Relaxed point defects in Sb4I8Mg2Si (P3m1)

Each is one defect in a periodic cell, named by the atoms that it adds and removes. Nearby atoms may have rearranged, and its site needn't be the most stable one. Unless it was free, the lattice is the bulk crystal's, which may come from another functional.

One interstitial H atom (HI48Mg12Sb24Si6, charge +1), relaxed in r2SCAN+rVV10:
91
Lattice="12.411 7.1655 0 0 14.331 0 0 0 18.8773" pbc="T T T"
Sb 0.156 2.232 0.827
Sb 0.108 9.643 0.846
Sb 2.17 13.217 0.811
Sb 10.277 13.361 0.835
Sb 8.395 16.781 0.805
Sb 6.403 6.076 0.945
Sb 8.399 9.634 0.945
Sb 4.316 9.683 0.935
Sb 6.29 13.251 0.87
Sb 4.273 16.772 0.855
Sb 10.486 20.346 0.862
Sb 2.493 6.212 1.149
I 2.162 1.252 4.304
I 0.106 4.839 4.281
I 4.257 4.828 4.336
I 2.166 8.443 4.332
I 6.282 8.409 4.307
I 10.448 8.41 4.284
I 0.107 12.01 4.306
I 4.224 12.021 4.307
I 8.366 12.016 4.282
I 6.318 15.589 4.306
I 10.437 15.584 4.304
I 8.382 19.151 4.31
Mg 0.099 0.06 5.994
Mg 2.166 3.634 5.991
Mg 0.089 7.23 5.991
Mg 4.233 7.227 6.014
Mg 8.368 7.213 5.968
Mg 2.155 10.827 6.009
Mg 6.288 10.814 5.966
Mg 10.428 10.801 5.952
Mg 4.233 14.396 5.987
Mg 8.371 14.393 5.993
Mg 6.317 17.956 6.01
Mg 10.443 17.97 5.989
I 0.071 2.46 7.637
I 2.15 6.021 7.649
I 0.078 9.613 7.632
I 8.346 9.603 7.578
I 6.292 13.199 7.647
I 10.434 13.166 7.635
I 4.223 16.764 7.627
I 10.438 20.355 7.649
I 6.317 6.016 7.659
I 4.226 9.634 7.659
I 2.162 13.2 7.679
I 8.373 16.774 7.68
I 4.178 4.692 11.035
I 9.993 8.227 11.011
I 2.007 8.429 11.048
I 7.996 11.705 11.025
I 1.963 1.356 11.08
I 6.013 8.257 11.083
I 10.419 15.339 11.089
I 5.946 15.494 11.224
I 12.248 18.885 11.232
I 3.942 11.947 11.407
I 8.176 18.939 11.414
Si 3.982 2.425 11.939
Si 8.014 9.401 11.857
Si 12.353 16.554 11.95
I 0.688 5.167 12.394
H 10.363 10.74 12.402
Si 11.228 11.236 13.474
Si 3.972 11.925 13.833
Si 8.174 18.975 13.84
I 8.018 9.392 14.294
I 3.833 2.521 14.372
I 12.355 16.373 14.383
I 5.962 13.089 14.642
I 10.185 20.109 14.64
I 6.204 5.816 14.698
I 12.037 9.272 14.691
I 3.992 9.633 14.692
I 9.93 12.898 14.717
I 1.974 13.052 14.689
I 8.144 16.683 14.699
I 1.072 5.373 16.178
Sb 2.262 15.583 18.022
Sb 10.486 15.656 18.017
Sb 8.396 4.87 18.123
Sb 10.383 8.407 18.113
Sb 0.116 12.007 18.065
Sb 4.27 12.005 18.119
Sb 8.323 11.969 18.128
Sb 6.32 15.595 18.068
Sb 4.317 4.903 18.218
Sb 2.27 8.442 18.213
Sb 6.357 8.448 18.174
Sb 0.272 4.937 18.788

One interstitial H atom (HI48Mg12Sb24Si6, charge -1), loosely relaxed in r2SCAN+rVV10:
91
Lattice="12.411 7.1655 0 0 14.331 0 0 0 18.8773" pbc="T T T"
Sb 6.049 5.9 0.644
Sb 4.012 9.45 0.659
Sb 2.022 5.946 0.803
Sb 10.217 5.908 0.828
Sb 8.064 9.434 0.814
Sb 6.086 13.078 0.844
Sb 12.255 9.457 0.895
Sb 1.943 13.021 0.879
Sb 10.185 13.039 0.895
Sb 8.119 16.683 0.879
Sb 4.002 16.605 0.981
Sb 12.247 16.67 0.987
I 2.006 1.16 4.345
I 8.224 4.748 4.332
I 4.093 4.757 4.323
I 2.023 8.335 4.321
I 6.144 8.324 4.312
I 10.29 8.328 4.333
I 4.082 11.917 4.327
I 8.221 11.914 4.333
I 12.366 11.917 4.325
I 6.167 15.485 4.342
I 10.277 15.487 4.344
I 12.351 19.097 4.344
Mg 2.027 3.564 5.996
Mg 4.087 7.141 5.992
Mg 12.362 7.146 6.024
Mg 8.227 7.15 5.989
Mg 2.021 10.73 5.993
Mg 6.164 10.718 5.983
Mg 10.296 10.722 5.995
Mg 4.09 14.306 6.004
Mg 8.228 14.301 6.022
Mg 12.37 14.309 5.995
Mg 6.162 17.887 5.996
Mg 10.293 17.887 6.005
I 4.101 2.374 7.641
I 8.231 9.536 7.649
I 12.379 16.703 7.639
I 2.019 5.947 7.682
I 10.295 5.947 7.689
I 6.181 5.964 7.659
I 4.113 9.544 7.657
I 12.365 9.544 7.682
I 2.034 13.118 7.695
I 6.158 13.108 7.688
I 10.308 13.106 7.676
I 8.236 16.701 7.695
I 4.427 4.867 11.04
I 2.294 8.555 11.049
I 10.709 15.407 11.145
I 2.154 1.558 11.154
I 6.33 8.445 11.184
I 10.315 8.451 11.166
I 0.152 11.801 11.173
I 8.336 11.898 11.175
I 6.161 15.714 11.176
I 4.233 12.217 11.309
I 8.561 19.059 11.277
Si 4.208 2.615 11.98
Si 0.232 9.496 11.98
Si 8.312 9.591 12.014
I 0.919 5.301 12.475
H 10.647 10.926 12.744
Si 8.58 19.07 13.728
Si 11.569 11.455 13.755
Si 4.258 12.226 13.759
I 4.136 2.729 14.401
I 0.298 9.382 14.402
I 6.583 5.869 14.543
I 8.306 9.581 14.45
I 8.545 16.753 14.541
I 4.222 9.925 14.562
I 2.243 13.368 14.577
I 6.241 13.386 14.62
I 10.578 20.195 14.591
I 0.079 2.426 15.042
I 10.43 13.183 15.054
I 3.403 6.738 15.54
Sb 6.087 8.284 17.894
Sb 3.966 4.564 18.029
Sb 1.806 8.326 18.042
Sb 10.198 8.303 18.112
Sb 8.142 11.846 18.122
Sb 4.019 11.933 18.078
Sb 8.209 19.003 18.056
Sb 12.296 18.977 18.149
Sb 12.31 11.873 18.204
Sb 1.957 15.439 18.208
Sb 6.046 15.495 18.157
Sb 10.224 15.464 18.217
